Relaxed structures: Ca2PtO4

In Ca2PtO4, every Ca atom was replaced by Mg, Zn, Sr or Cd. Each began in the structure of Ca2PtO4, and the atoms and the lattice relaxed within its symmetry.

Ca2PtO4 (Cmmm), relaxed in PBEsol (VASP):
{"group": "Cmmm", "cell": {"a": 6.754, "b": 9.183, "c": 3.226}, "sites": [["Ca", "4e", 0.25, 0.25, 0], ["O", "4g", 0.1885, 0.5, 0], ["O", "4j", 0, 0.2754, 0.5], ["Pt", "2c", 0, 0.5, 0.5]]}

Ca2PtO4 (Cmmm), relaxed in BEEF-vdW (VASP):
{"group": "Cmmm", "cell": {"a": 6.856, "b": 9.34, "c": 3.282}, "sites": [["Ca", "4e", 0.25, 0.25, 0], ["O", "4g", 0.1902, 0.5, 0], ["O", "4j", 0, 0.2749, 0.5], ["Pt", "2c", 0, 0.5, 0.5]]}

Ca2PtO4 (Cmmm), relaxed in WC (SIESTA):
{"group": "Cmmm", "cell": {"a": 6.745, "b": 9.192, "c": 3.225}, "sites": [["Ca", "4e", 0.25, 0.25, 0], ["O", "4g", 0.1902, 0.5, 0], ["O", "4j", 0, 0.2753, 0.5], ["Pt", "2c", 0, 0.5, 0.5]]}

Mg2PtO4 (Cmmm), relaxed in PBEsol (VASP):
{"group": "Cmmm", "cell": {"a": 5.964, "b": 8.52, "c": 3.047}, "sites": [["Mg", "4e", 0.25, 0.25, 0], ["O", "4g", 0.222, 0.5, 0], ["O", "4j", 0, 0.2619, 0.5], ["Pt", "2c", 0, 0.5, 0.5]]}

Sr2PtO4 (Cmmm), relaxed in PBEsol (VASP):
{"group": "Cmmm", "cell": {"a": 7.314, "b": 9.587, "c": 3.321}, "sites": [["O", "4g", 0.1708, 0.5, 0], ["O", "4j", 0, 0.2836, 0.5], ["Pt", "2c", 0, 0.5, 0.5], ["Sr", "4e", 0.25, 0.25, 0]]}

Sr2PtO4 (Cmmm), relaxed in r2SCAN (VASP):
{"group": "Cmmm", "cell": {"a": 7.368, "b": 9.65, "c": 3.333}, "sites": [["O", "4g", 0.171, 0.5, 0], ["O", "4j", 0, 0.2841, 0.5], ["Pt", "2c", 0, 0.5, 0.5], ["Sr", "4e", 0.25, 0.25, 0]]}

Cd2PtO4 (Cmmm), relaxed in BEEF-vdW (VASP):
{"group": "Cmmm", "cell": {"a": 6.846, "b": 9.478, "c": 3.234}, "sites": [["Cd", "4e", 0.25, 0.25, 0], ["O", "4g", 0.1902, 0.5, 0], ["O", "4j", 0, 0.2827, 0.5], ["Pt", "2c", 0, 0.5, 0.5]]}

Cd2PtO4 (Cmmm), relaxed in r2SCAN (VASP):
{"group": "Cmmm", "cell": {"a": 6.728, "b": 9.308, "c": 3.186}, "sites": [["Cd", "4e", 0.25, 0.25, 0], ["O", "4g", 0.1912, 0.5, 0], ["O", "4j", 0, 0.2814, 0.5], ["Pt", "2c", 0, 0.5, 0.5]]}

Cd2PtO4 (Cmmm), relaxed in WC (SIESTA):
{"group": "Cmmm", "cell": {"a": 6.667, "b": 9.259, "c": 3.171}, "sites": [["Cd", "4e", 0.25, 0.25, 0], ["O", "4g", 0.1925, 0.5, 0], ["O", "4j", 0, 0.2812, 0.5], ["Pt", "2c", 0, 0.5, 0.5]]}

Cd2PtO4 (Cmmm), held on the lattice of Ca2PtO4, relaxed in PBEsol (VASP):
{"group": "Cmmm", "cell": {"a": 6.754, "b": 9.183, "c": 3.226}, "sites": [["Cd", "4e", 0.25, 0.25, 0], ["O", "4g", 0.1862, 0.5, 0], ["O", "4j", 0, 0.2796, 0.5], ["Pt", "2c", 0, 0.5, 0.5]]}

Cd2PtO4 (Cmmm), held on the lattice of Ca2PtO4, relaxed in r2SCAN (VASP):
{"group": "Cmmm", "cell": {"a": 6.801, "b": 9.238, "c": 3.239}, "sites": [["Cd", "4e", 0.25, 0.25, 0], ["O", "4g", 0.1866, 0.5, 0], ["O", "4j", 0, 0.2794, 0.5], ["Pt", "2c", 0, 0.5, 0.5]]}
